Relaxed structures from a DFT study of interstitial F at the C core of the basal 90° Shockley partial in SiC (P63mc)

They can include metastable forms and reference structures, such as a clean host or a free molecule. Learned potentials proposed many of the starting structures, and made any amorphous part.

The defect in the dipole's cell (C448FSi448, charge -1), relaxed in r2SCAN:
897
Lattice="19.5304 -20.1947 -1.4829 17.7455 20.1947 1.5496 0 0 12.3107" pbc="T T T"
C 7.007 -2.959 -0.074
Si 5.316 -2.263 -0.076
C 19.094 -17.974 -0.021
Si 20.898 -17.354 -0.015
C 20.984 -15.458 0.005
C 15.687 -15.423 -0.009
Si 17.462 -14.802 0
Si 22.782 -14.841 0.017
C 17.499 -12.908 0.018
C 22.817 -12.932 0.034
Si 15.737 -12.273 0.016
Si 21.045 -12.294 0.029
C 10.43 -10.408 0.021
C 15.736 -10.394 0.031
C 21.054 -10.397 0.043
Si 13.963 -9.773 0.03
Si 19.274 -9.763 0.041
C 8.648 -7.944 0.006
C 13.941 -7.895 0.043
Si 10.42 -7.345 0.031
C 10.415 -5.5 0.049
C 31.802 -5.319 0.03
Si 6.934 -4.836 -0.026
Si 28.174 -4.579 0.038
C 33.717 -2.814 0
C 28.164 -2.603 0.003
Si 31.953 -2.151 -0.018
Si 26.394 -12.325 0.053
C 26.4 -10.403 0.056
Si 24.621 -9.756 0.053
C 19.252 -7.866 0.056
C 24.615 -7.837 0.066
C 29.969 -7.827 0.053
Si 15.697 -7.257 0.052
Si 21.024 -7.235 0.064
Si 26.397 -7.183 0.067
C 15.651 -5.375 0.071
C 20.971 -5.343 0.082
C 26.381 -5.26 0.081
Si 12.148 -4.817 0.067
Si 17.398 -4.729 0.079
Si 22.739 -4.697 0.092
C 12.115 -2.943 0.101
C 17.296 -2.838 0.098
C 22.626 -2.802 0.121
Si 10.357 -2.409 0.123
Si 15.505 -2.219 0.097
Si 20.8 -2.189 0.111
Si 26.225 -2.077 0.131
C 15.32 -0.333 0.106
C 20.589 -0.305 0.129
Si 13.517 0.285 0.125
Si 18.785 0.322 0.113
Si 24.051 0.369 0.192
C 25.844 -0.221 0.3
C 10.009 -0.581 0.381
C 8.514 -0.541 1.061
C 29.611 -0.195 1.306
C 4.386 -2.914 1.449
Si 7.917 -2.347 1.437
C 2.816 -0.337 1.405
Si 4.602 0.28 1.352
Si 31.399 0.387 1.43
Si 18.24 -17.336 1.519
C 18.326 -15.443 1.537
Si 14.832 -14.773 1.533
Si 20.112 -14.819 1.545
Si 7.767 -7.336 1.538
C 7.78 -5.483 1.521
C 30.987 -2.76 1.534
Si 2.668 -2.235 1.457
Si 34.65 -2.188 1.533
Si 29.2 -2.051 1.503
C 34.855 -0.294 1.497
Si 36.657 0.328 1.513
C 4.943 2.152 1.47
C 31.58 2.276 1.502
Si 6.846 2.694 1.494
Si 33.355 2.883 1.519
Si 28.166 3.025 1.526
C 6.841 4.636 1.519
C 28.18 4.873 1.541
Si 29.949 5.456 1.541
C 12.21 9.782 1.549
Si 10.43 10.436 1.544
C 15.793 12.307 1.533
C 21.097 12.281 1.539
Si 17.577 12.927 1.532
Si 22.872 12.888 1.538
Si 12.236 12.972 1.53
C 17.627 14.817 1.512
C 22.905 14.76 1.517
Si 19.416 15.442 1.508
Si 14.087 15.482 1.508
C 19.517 17.335 1.478
Si 17.78 17.989 1.478
C 25.494 -12.961 1.583
C 14.857 -12.891 1.552
C 20.152 -12.918 1.563
Si 13.092 -12.265 1.551
Si 18.384 -12.285 1.561
Si 23.719 -12.308 1.576
C 13.088 -10.399 1.565
C 18.389 -10.396 1.576
C 23.728 -10.398 1.588
Si 11.313 -9.794 1.564
Si 16.614 -9.763 1.574
Si 21.945 -9.762 1.586
Si 27.292 -9.754 1.597
C 11.301 -7.933 1.573
C 16.59 -7.874 1.59
C 21.929 -7.856 1.6
C 27.294 -7.823 1.603
Si 13.054 -7.288 1.586
Si 18.354 -7.244 1.597
Si 23.707 -7.215 1.607
Si 29.076 -7.174 1.591
C 13.024 -5.418 1.607
C 18.299 -5.357 1.616
C 23.666 -5.315 1.625
C 29.086 -5.239 1.578
Si 9.545 -4.897 1.589
Si 14.761 -4.751 1.614
Si 20.058 -4.717 1.625
Si 30.916 -4.662 1.566
Si 25.444 -4.649 1.63
C 9.573 -3.076 1.632
C 14.681 -2.862 1.637
C 19.944 -2.824 1.647
Si 12.906 -2.257 1.642
Si 18.137 -2.203 1.642
C 10.593 2.117 1.6
C 15.957 2.204 1.631
C 21.257 2.229 1.639
C 26.431 2.392 1.637
Si 12.356 2.794 1.612
Si 17.715 2.838 1.628
Si 22.993 2.878 1.641
C 12.271 4.694 1.59
C 17.628 4.728 1.604
C 22.928 4.762 1.608
Si 8.644 5.281 1.562
Si 14.044 5.342 1.592
Si 19.389 5.366 1.603
Si 24.668 5.435 1.595
C 8.642 7.217 1.554
C 14.006 7.248 1.573
C 19.346 7.258 1.582
C 24.647 7.305 1.577
C 29.955 7.325 1.559
Si 12.215 7.87 1.564
Si 17.565 7.88 1.576
Si 22.873 7.898 1.579
Si 28.182 7.93 1.562
C 17.551 9.77 1.557
C 22.858 9.768 1.564
Si 15.776 10.406 1.551
Si 21.09 10.397 1.558
Si 26.398 10.39 1.565
C 25.352 -2.748 1.667
Si 23.49 -2.159 1.665
C 12.741 -0.37 1.667
C 17.943 -0.317 1.654
C 23.225 -0.28 1.717
Si 10.956 0.217 1.736
Si 16.133 0.309 1.657
Si 21.426 0.337 1.674
Si 26.623 0.547 1.882
F 6.52 -0.018 2.337
Si 28.827 0.551 2.809
C 5.2 -0.472 2.942
Si 8.384 0.179 2.93
Si 6.928 -4.82 3.036
C 6.983 -2.941 2.973
Si 5.248 -2.351 3.005
C 32.222 -0.263 2.982
Si 2.03 0.308 2.985
Si 34.019 0.348 3.031
C 7.885 2.107 3.005
C 2.236 2.198 3.003
C 29.007 2.398 3.044
Si 4.066 2.799 3.007
Si 30.765 2.947 3.048
C 4.134 4.704 3.033
Si 5.946 5.305 3.048
Si 22.047 15.402 3.041
Si 16.764 15.46 3.048
C 16.872 17.358 3.026
C 19.095 -17.974 3.056
Si 20.9 -17.356 3.061
C 20.985 -15.459 3.08
C 15.687 -15.423 3.069
Si 17.463 -14.802 3.077
Si 22.783 -14.841 3.088
C 17.499 -12.908 3.096
C 22.817 -12.932 3.109
Si 15.737 -12.273 3.094
Si 21.045 -12.294 3.105
Si 26.394 -12.326 3.126
C 10.429 -10.406 3.099
C 15.736 -10.394 3.109
C 21.054 -10.397 3.12
C 26.401 -10.403 3.132
Si 13.963 -9.771 3.108
Si 19.274 -9.763 3.118
Si 24.621 -9.756 3.13
C 8.647 -7.937 3.083
C 13.942 -7.894 3.123
C 19.252 -7.866 3.134
C 24.615 -7.837 3.143
C 29.969 -7.827 3.131
Si 10.417 -7.332 3.112
Si 15.697 -7.255 3.131
Si 21.024 -7.235 3.142
Si 26.397 -7.183 3.145
C 10.409 -5.483 3.13
C 31.803 -5.319 3.108
Si 12.135 -4.792 3.142
Si 28.175 -4.579 3.115
C 33.719 -2.814 3.078
C 28.164 -2.603 3.08
Si 31.954 -2.151 3.06
C 34.198 2.239 3.056
Si 9.645 2.76 3.12
C 9.581 4.671 3.109
C 14.952 4.714 3.139
C 20.285 4.738 3.147
C 25.549 4.835 3.135
C 30.812 4.82 3.075
Si 11.355 5.321 3.123
Si 16.722 5.354 3.139
Si 22.037 5.384 3.143
Si 27.303 5.472 3.091
C 11.329 7.237 3.106
C 16.68 7.253 3.117
C 22.001 7.269 3.121
C 27.298 7.333 3.099
Si 9.539 7.862 3.094
Si 14.893 7.875 3.112
Si 20.224 7.884 3.118
Si 25.523 7.92 3.112
C 9.539 9.787 3.084
C 14.884 9.774 3.094
C 20.208 9.767 3.1
C 25.513 9.78 3.106
Si 13.105 10.417 3.087
Si 18.437 10.401 3.094
Si 23.739 10.392 3.1
C 13.121 12.328 3.072
C 18.45 12.293 3.074
C 23.739 12.264 3.083
Si 14.913 12.942 3.069
Si 20.226 12.911 3.073
C 14.963 14.838 3.05
C 20.268 14.793 3.052
C 15.649 -5.374 3.152
C 20.971 -5.343 3.161
C 26.381 -5.26 3.158
Si 17.396 -4.728 3.159
Si 22.739 -4.697 3.17
C 12.089 -2.909 3.171
C 17.29 -2.836 3.18
C 22.626 -2.802 3.199
Si 10.327 -2.315 3.167
Si 15.495 -2.217 3.185
Si 20.8 -2.189 3.19
Si 26.225 -2.077 3.209
C 10.175 -0.433 3.233
C 15.292 -0.332 3.209
C 20.588 -0.305 3.209
Si 13.468 0.28 3.24
Si 18.783 0.322 3.195
C 13.269 2.177 3.177
C 18.617 2.215 3.172
C 23.871 2.26 3.187
Si 15.037 2.82 3.168
Si 20.366 2.852 3.173
Si 25.572 2.974 3.173
Si 24.051 0.369 3.269
C 25.843 -0.221 3.377
C 7.724 -0.541 4.42
C 29.612 -0.195 4.382
C 2.866 -0.335 4.527
Si 31.401 0.387 4.507
C 4.963 2.159 4.533
Si 6.849 2.713 4.527
C 17.968 19.884 4.538
Si 18.24 -17.335 4.596
C 23.664 -15.482 4.623
C 18.327 -15.443 4.614
Si 14.832 -14.773 4.61
Si 20.113 -14.818 4.621
C 14.856 -12.89 4.629
C 20.152 -12.918 4.64
Si 13.091 -12.264 4.628
Si 18.385 -12.285 4.638
C 13.087 -10.398 4.642
Si 11.312 -9.792 4.64
C 11.3 -7.93 4.648
Si 7.765 -7.322 4.613
C 7.77 -5.462 4.595
Si 30.916 -4.662 4.644
C 4.393 -2.913 4.572
C 30.988 -2.76 4.611
Si 7.787 -2.309 4.558
Si 2.678 -2.23 4.555
Si 34.651 -2.188 4.612
Si 29.201 -2.052 4.58
C 34.857 -0.294 4.576
Si 4.693 0.279 4.569
Si 36.658 0.328 4.595
C 31.581 2.276 4.58
Si 33.356 2.883 4.596
Si 28.166 3.025 4.604
C 6.842 4.65 4.576
C 28.18 4.873 4.619
Si 8.645 5.281 4.634
Si 29.949 5.457 4.618
C 8.643 7.218 4.632
C 29.955 7.326 4.637
Si 12.213 7.868 4.646
Si 28.181 7.931 4.639
C 12.209 9.781 4.63
C 17.55 9.769 4.636
C 22.858 9.77 4.642
Si 10.43 10.435 4.623
Si 15.776 10.406 4.63
Si 21.09 10.398 4.636
Si 26.398 10.395 4.643
C 15.793 12.307 4.611
C 21.096 12.282 4.617
Si 17.577 12.927 4.61
Si 22.87 12.894 4.617
Si 12.237 12.972 4.608
C 17.628 14.818 4.591
C 22.897 14.769 4.596
Si 19.419 15.441 4.589
Si 14.088 15.482 4.586
C 19.525 17.337 4.564
Si 17.785 17.988 4.561
C 25.494 -12.957 4.658
Si 23.718 -12.307 4.651
C 18.389 -10.396 4.653
C 23.727 -10.398 4.665
Si 16.614 -9.763 4.652
Si 21.945 -9.761 4.663
Si 27.291 -9.754 4.674
C 16.59 -7.874 4.668
C 21.929 -7.856 4.678
C 27.294 -7.824 4.68
Si 13.051 -7.282 4.661
Si 18.353 -7.244 4.675
Si 23.707 -7.215 4.684
Si 29.076 -7.175 4.669
C 13.015 -5.409 4.681
C 18.299 -5.357 4.695
C 23.666 -5.315 4.703
C 29.086 -5.239 4.656
Si 9.527 -4.843 4.652
Si 14.751 -4.744 4.692
Si 20.057 -4.716 4.703
Si 25.444 -4.649 4.708
C 9.519 -2.99 4.684
C 14.655 -2.854 4.718
C 19.942 -2.823 4.726
C 25.352 -2.748 4.745
Si 12.864 -2.245 4.728
Si 18.134 -2.201 4.722
Si 23.49 -2.159 4.743
C 17.938 -0.316 4.736
Si 16.125 0.31 4.743
C 10.536 2.116 4.715
C 15.954 2.204 4.713
C 21.258 2.229 4.717
C 26.431 2.392 4.714
Si 12.324 2.772 4.712
Si 17.712 2.838 4.707
Si 22.993 2.878 4.719
C 12.257 4.68 4.673
C 17.626 4.727 4.683
C 22.928 4.763 4.686
Si 14.035 5.334 4.674
Si 19.388 5.366 4.681
Si 24.668 5.436 4.673
C 14.002 7.243 4.653
C 19.345 7.258 4.659
C 24.647 7.306 4.655
Si 17.564 7.879 4.654
Si 22.873 7.899 4.657
C 12.592 -0.369 4.801
C 23.226 -0.28 4.794
Si 21.427 0.338 4.752
Si 10.679 0.207 4.861
Si 26.624 0.547 4.959
Si 7.285 0.202 5.934
Si 28.827 0.552 5.885
C 19.095 -17.973 6.134
Si 20.899 -17.352 6.14
C 15.687 -15.423 6.146
Si 6.916 -4.843 6.132
C 6.965 -2.993 6.103
Si 5.286 -2.258 6.105
Si 31.954 -2.151 6.137
C 5.448 -0.367 6.117
C 32.222 -0.263 6.06
Si 2.031 0.31 6.075
Si 34.019 0.349 6.109
C 7.66 2.099 6.101
C 2.238 2.203 6.08
C 34.198 2.239 6.133
C 29.007 2.398 6.121
Si 4.068 2.813 6.081
Si 30.765 2.947 6.125
Si 5.944 5.313 6.116
Si 14.913 12.942 6.147
C 14.963 14.838 6.129
C 20.269 14.794 6.134
Si 22.05 15.401 6.141
Si 16.765 15.46 6.127
C 16.873 17.357 6.105
C 20.985 -15.456 6.158
Si 17.463 -14.802 6.154
Si 22.782 -14.837 6.166
C 17.499 -12.908 6.173
C 22.818 -12.929 6.186
Si 15.737 -12.273 6.171
Si 21.045 -12.293 6.183
Si 26.391 -12.325 6.205
C 10.428 -10.406 6.175
C 15.735 -10.394 6.186
C 21.054 -10.396 6.198
C 26.4 -10.403 6.21
Si 13.962 -9.77 6.184
Si 19.274 -9.763 6.196
Si 24.62 -9.756 6.208
C 8.644 -7.937 6.157
C 13.94 -7.892 6.197
C 19.252 -7.866 6.212
C 24.615 -7.837 6.221
C 29.969 -7.828 6.209
Si 10.412 -7.327 6.179
Si 15.696 -7.254 6.207
Si 21.024 -7.235 6.219
Si 26.397 -7.183 6.223
C 10.396 -5.474 6.192
C 15.646 -5.372 6.227
C 20.971 -5.343 6.238
C 26.381 -5.26 6.236
C 31.803 -5.319 6.186
Si 12.127 -4.795 6.22
Si 17.393 -4.726 6.235
Si 22.739 -4.696 6.247
Si 28.175 -4.579 6.193
C 33.719 -2.814 6.156
C 28.164 -2.604 6.158
C 18.618 2.215 6.249
Si 9.536 2.672 6.213
Si 15.031 2.817 6.247
C 9.532 4.62 6.193
C 14.948 4.711 6.218
C 20.285 4.738 6.224
C 25.55 4.836 6.212
C 30.812 4.821 6.152
Si 11.326 5.29 6.202
Si 16.719 5.353 6.217
Si 22.037 5.384 6.22
Si 27.303 5.473 6.168
C 11.316 7.219 6.184
C 16.678 7.251 6.196
C 22.001 7.269 6.198
C 27.297 7.333 6.177
Si 9.534 7.86 6.172
Si 14.89 7.872 6.19
Si 20.224 7.884 6.195
Si 25.523 7.921 6.189
C 9.538 9.786 6.162
C 14.883 9.772 6.172
C 20.208 9.766 6.177
C 25.513 9.781 6.182
Si 13.105 10.416 6.166
Si 18.437 10.4 6.171
Si 23.74 10.395 6.177
C 13.121 12.328 6.15
C 18.449 12.294 6.152
C 23.739 12.268 6.161
Si 20.226 12.911 6.152
C 12.062 -2.913 6.256
C 17.283 -2.834 6.256
C 22.626 -2.802 6.276
Si 10.284 -2.367 6.269
Si 15.483 -2.215 6.259
Si 20.8 -2.189 6.267
Si 26.225 -2.077 6.286
C 15.267 -0.33 6.285
C 20.589 -0.305 6.286
Si 13.427 0.278 6.318
Si 18.784 0.323 6.271
Si 24.053 0.369 6.347
C 13.262 2.174 6.26
C 23.872 2.261 6.264
Si 20.366 2.852 6.25
Si 25.573 2.974 6.251
C 9.857 -0.542 6.541
C 25.845 -0.221 6.455
C 8.237 -0.543 7.304
C 29.61 -0.194 7.459
C 4.397 -2.89 7.644
Si 7.862 -2.378 7.606
Si 2.678 -2.221 7.639
C 2.852 -0.325 7.625
Si 4.662 0.291 7.626
Si 31.399 0.388 7.583
C 4.915 2.184 7.633
Si 6.767 2.768 7.625
C 19.523 17.339 7.65
Si 17.785 17.99 7.642
C 17.968 19.886 7.62
Si 18.239 -17.333 7.673
C 23.655 -15.473 7.71
C 18.327 -15.441 7.691
Si 14.833 -14.773 7.687
Si 20.112 -14.816 7.699
C 14.856 -12.89 7.707
C 20.152 -12.916 7.718
C 25.49 -12.949 7.741
Si 13.091 -12.264 7.706
Si 18.385 -12.284 7.715
Si 23.715 -12.303 7.732
C 13.086 -10.398 7.719
C 18.389 -10.395 7.731
C 23.726 -10.395 7.743
Si 11.311 -9.792 7.715
Si 16.614 -9.763 7.729
Si 21.944 -9.76 7.741
C 11.297 -7.929 7.719
C 16.589 -7.874 7.744
Si 7.764 -7.34 7.695
Si 13.05 -7.285 7.735
Si 29.075 -7.175 7.746
C 7.771 -5.49 7.68
C 29.086 -5.239 7.734
Si 9.532 -4.896 7.742
Si 30.915 -4.662 7.721
C 30.987 -2.76 7.688
Si 34.65 -2.188 7.69
Si 29.2 -2.052 7.657
C 34.855 -0.293 7.655
Si 36.658 0.33 7.674
C 31.581 2.277 7.657
Si 33.355 2.884 7.673
Si 28.166 3.025 7.681
C 6.818 4.678 7.668
C 12.245 4.671 7.75
C 28.18 4.873 7.696
Si 8.63 5.279 7.716
Si 14.027 5.329 7.75
Si 24.669 5.436 7.75
Si 29.949 5.457 7.696
C 8.64 7.215 7.71
C 13.997 7.239 7.73
C 19.345 7.258 7.737
C 24.647 7.306 7.732
C 29.954 7.326 7.714
Si 12.207 7.861 7.721
Si 17.563 7.878 7.732
Si 22.873 7.899 7.733
Si 28.181 7.931 7.716
C 12.207 9.776 7.706
C 17.551 9.769 7.713
C 22.858 9.769 7.718
Si 10.429 10.434 7.7
Si 15.776 10.405 7.707
Si 21.088 10.396 7.713
Si 26.397 10.395 7.718
C 15.793 12.307 7.689
C 21.094 12.278 7.695
Si 17.577 12.927 7.688
Si 22.867 12.885 7.698
Si 12.236 12.972 7.686
C 17.628 14.818 7.67
C 22.893 14.751 7.683
Si 19.418 15.444 7.67
Si 14.088 15.483 7.664
Si 27.291 -9.755 7.753
C 21.929 -7.856 7.756
C 27.293 -7.824 7.758
Si 18.353 -7.244 7.752
Si 23.707 -7.215 7.762
C 13.014 -5.413 7.755
C 18.298 -5.356 7.77
C 23.666 -5.315 7.78
Si 14.749 -4.746 7.767
Si 20.057 -4.716 7.78
Si 25.445 -4.649 7.785
C 9.543 -3.067 7.795
C 14.649 -2.854 7.793
C 19.942 -2.823 7.801
C 25.353 -2.748 7.822
Si 12.857 -2.252 7.804
Si 18.133 -2.201 7.796
Si 23.491 -2.159 7.82
C 17.935 -0.316 7.808
Si 16.119 0.31 7.812
Si 21.43 0.338 7.828
C 10.513 2.089 7.79
C 15.954 2.203 7.787
C 21.259 2.229 7.793
C 26.431 2.392 7.792
Si 12.309 2.765 7.784
Si 17.713 2.837 7.783
Si 22.994 2.878 7.796
C 17.626 4.727 7.76
C 22.929 4.763 7.763
Si 19.388 5.366 7.758
C 12.571 -0.372 7.88
C 23.228 -0.28 7.871
Si 10.678 0.187 7.994
Si 26.624 0.547 8.037
Si 7.468 0.207 8.937
Si 28.827 0.551 8.963
C 5.583 -0.365 9.096
C 32.218 -0.263 9.136
C 7.679 2.106 9.15
C 19.089 -17.971 9.213
Si 20.892 -17.346 9.22
C 20.982 -15.452 9.239
C 15.687 -15.423 9.223
Si 17.463 -14.802 9.232
Si 15.737 -12.273 9.249
C 8.646 -7.945 9.239
Si 6.927 -4.845 9.205
C 6.995 -2.976 9.164
C 33.716 -2.814 9.232
C 28.164 -2.604 9.236
Si 5.312 -2.258 9.161
Si 31.952 -2.15 9.214
Si 2.025 0.317 9.156
Si 34.014 0.349 9.185
C 2.225 2.21 9.166
C 34.197 2.24 9.21
C 29.007 2.398 9.199
Si 4.046 2.824 9.17
Si 30.765 2.947 9.203
C 30.812 4.82 9.23
Si 5.932 5.327 9.207
Si 27.303 5.472 9.246
Si 9.533 7.86 9.249
C 9.537 9.785 9.24
C 14.883 9.771 9.248
Si 13.104 10.414 9.242
Si 18.438 10.401 9.249
C 13.121 12.327 9.227
C 18.451 12.295 9.23
C 23.737 12.259 9.24
Si 14.913 12.942 9.224
Si 20.228 12.914 9.23
C 14.963 14.838 9.206
C 20.272 14.799 9.213
Si 22.053 15.415 9.214
Si 16.764 15.461 9.205
C 16.871 17.358 9.185
Si 22.779 -14.834 9.25
C 17.499 -12.908 9.251
C 22.817 -12.927 9.268
Si 21.044 -12.292 9.262
Si 26.392 -12.325 9.287
C 10.43 -10.407 9.252
C 15.736 -10.394 9.264
C 21.053 -10.396 9.276
C 26.4 -10.404 9.29
Si 13.962 -9.772 9.261
Si 19.274 -9.763 9.274
Si 24.62 -9.756 9.287
C 13.94 -7.895 9.273
C 19.252 -7.866 9.289
C 24.615 -7.837 9.299
C 29.969 -7.828 9.286
Si 10.417 -7.343 9.262
Si 15.696 -7.255 9.283
Si 21.024 -7.235 9.296
Si 26.397 -7.183 9.3
C 10.408 -5.497 9.279
C 15.647 -5.373 9.302
C 20.971 -5.343 9.315
C 26.381 -5.26 9.314
C 31.802 -5.319 9.263
Si 12.136 -4.809 9.3
Si 17.395 -4.727 9.311
Si 22.74 -4.697 9.325
Si 28.174 -4.579 9.27
C 12.083 -2.927 9.339
C 17.286 -2.835 9.331
Si 15.488 -2.216 9.332
Si 20.801 -2.189 9.343
Si 18.789 0.323 9.343
C 13.261 2.172 9.328
C 18.621 2.215 9.324
C 23.872 2.261 9.342
Si 9.549 2.685 9.289
Si 15.032 2.818 9.319
Si 20.368 2.852 9.326
Si 25.573 2.974 9.329
C 9.534 4.624 9.271
C 14.947 4.711 9.293
C 20.286 4.738 9.301
C 25.55 4.835 9.29
Si 11.326 5.293 9.28
Si 16.719 5.353 9.293
Si 22.038 5.384 9.297
C 11.315 7.219 9.262
C 16.677 7.252 9.273
C 22.002 7.269 9.276
C 27.298 7.332 9.254
Si 14.889 7.871 9.266
Si 20.225 7.884 9.273
Si 25.523 7.92 9.266
C 20.208 9.766 9.255
C 25.513 9.78 9.259
Si 23.739 10.389 9.256
C 22.627 -2.802 9.353
Si 10.313 -2.398 9.362
Si 26.225 -2.077 9.364
C 15.273 -0.331 9.354
C 20.592 -0.305 9.36
Si 13.439 0.278 9.387
Si 24.052 0.369 9.425
C 25.845 -0.221 9.533
C 9.901 -0.567 9.651
C 8.307 -0.552 10.352
C 29.61 -0.195 10.538
C 4.414 -2.884 10.706
Si 7.888 -2.38 10.68
Si 2.69 -2.222 10.705
Si 29.2 -2.051 10.735
C 2.898 -0.326 10.676
C 34.845 -0.293 10.729
Si 4.744 0.28 10.651
Si 36.641 0.332 10.746
Si 31.399 0.387 10.662
C 4.934 2.176 10.699
C 31.581 2.276 10.735
Si 6.783 2.757 10.7
C 6.825 4.669 10.743
C 17.629 14.819 10.748
Si 19.419 15.445 10.747
Si 14.086 15.482 10.741
C 19.522 17.34 10.727
Si 17.784 17.991 10.721
C 17.963 19.887 10.703
Si 18.237 -17.334 10.753
C 23.661 -15.482 10.787
C 18.326 -15.442 10.77
Si 14.833 -14.774 10.765
Si 20.111 -14.816 10.78
C 25.494 -12.961 10.822
C 14.857 -12.891 10.784
C 20.151 -12.917 10.797
Si 13.092 -12.265 10.784
Si 18.384 -12.284 10.794
Si 23.718 -12.308 10.812
C 13.088 -10.4 10.797
C 18.389 -10.396 10.809
C 23.727 -10.398 10.822
Si 11.313 -9.797 10.794
Si 16.614 -9.763 10.806
Si 21.945 -9.762 10.819
Si 27.291 -9.754 10.831
C 11.301 -7.937 10.801
C 16.589 -7.875 10.821
C 21.929 -7.856 10.833
C 27.294 -7.823 10.836
Si 7.765 -7.341 10.773
Si 13.054 -7.292 10.814
Si 18.353 -7.244 10.829
Si 23.707 -7.215 10.84
Si 29.076 -7.175 10.824
C 7.775 -5.487 10.758
C 13.023 -5.422 10.833
C 18.299 -5.357 10.847
C 29.086 -5.239 10.811
Si 9.54 -4.908 10.823
Si 14.756 -4.75 10.845
Si 30.915 -4.662 10.799
C 30.986 -2.76 10.767
Si 34.646 -2.188 10.766
Si 33.355 2.883 10.751
Si 28.166 3.025 10.759
C 12.251 4.675 10.826
C 17.629 4.728 10.835
C 22.928 4.762 10.841
C 28.18 4.873 10.774
Si 8.634 5.281 10.795
Si 14.032 5.332 10.827
Si 19.389 5.366 10.835
Si 24.669 5.435 10.828
Si 29.949 5.456 10.773
C 8.64 7.216 10.788
C 13.999 7.241 10.807
C 19.346 7.258 10.814
C 24.648 7.305 10.809
C 29.955 7.325 10.792
Si 12.209 7.863 10.798
Si 17.565 7.88 10.808
Si 22.873 7.897 10.812
Si 28.182 7.93 10.794
C 12.208 9.778 10.783
C 17.551 9.77 10.79
C 22.858 9.767 10.797
Si 10.429 10.435 10.777
Si 15.776 10.406 10.783
Si 21.089 10.396 10.791
Si 26.398 10.389 10.798
C 15.794 12.308 10.766
C 21.096 12.28 10.772
Si 17.578 12.928 10.765
Si 22.869 12.887 10.774
Si 12.236 12.972 10.763
C 22.9 14.759 10.756
C 23.666 -5.315 10.858
Si 20.058 -4.717 10.857
Si 25.444 -4.649 10.863
C 9.56 -3.081 10.879
C 14.667 -2.859 10.869
C 19.945 -2.824 10.878
C 25.353 -2.748 10.9
Si 12.883 -2.258 10.882
Si 18.138 -2.203 10.87
Si 23.491 -2.159 10.897
C 17.949 -0.317 10.878
C 23.226 -0.28 10.949
Si 16.142 0.31 10.877
Si 21.428 0.337 10.906
C 10.532 2.085 10.859
C 15.962 2.204 10.858
C 21.258 2.229 10.871
C 26.431 2.392 10.87
Si 12.323 2.77 10.856
Si 17.718 2.839 10.857
Si 22.993 2.878 10.874
C 12.617 -0.374 10.951
Si 10.741 0.178 11.079
Si 26.623 0.547 11.115
Si 7.528 0.208 12.037
Si 28.827 0.551 12.042
C 5.593 -0.374 12.17
C 32.219 -0.263 12.216
Si 2.008 0.315 12.195
C 7.708 2.1 12.219
C 2.23 2.207 12.236
Si 4.063 2.815 12.245
Si 34.015 0.349 12.264
C 34.196 2.239 12.29
C 29.007 2.398 12.277
Si 30.765 2.947 12.281
C 9.544 4.629 12.345
C 30.812 4.82 12.308
Si 5.944 5.306 12.293
Si 27.303 5.472 12.324
C 11.319 7.224 12.34
C 16.681 7.254 12.35
C 27.298 7.332 12.332
Si 9.535 7.862 12.327
Si 14.893 7.875 12.342
Si 25.523 7.919 12.345
C 9.538 9.786 12.317
C 14.884 9.774 12.325
C 20.208 9.766 12.333
C 25.513 9.777 12.338
Si 13.105 10.417 12.318
Si 18.438 10.402 12.326
Si 23.739 10.389 12.333
C 13.121 12.328 12.304
C 18.452 12.296 12.307
C 23.739 12.259 12.316
Si 14.913 12.942 12.301
Si 20.23 12.915 12.307
C 14.961 14.837 12.283
C 20.277 14.8 12.288
Si 22.06 15.418 12.286
Si 16.761 15.46 12.281
C 16.865 17.356 12.259
C 13.289 2.18 12.394
C 18.618 2.215 12.403
C 23.872 2.26 12.42
Si 9.582 2.693 12.361
Si 15.048 2.825 12.392
Si 20.366 2.851 12.405
Si 25.572 2.974 12.406
C 14.956 4.717 12.369
C 20.285 4.738 12.379
C 25.55 4.835 12.368
Si 11.336 5.3 12.357
Si 16.724 5.356 12.369
Si 22.038 5.383 12.376
C 22.001 7.269 12.354
Si 20.225 7.884 12.35
C 17.954 19.886 13.758
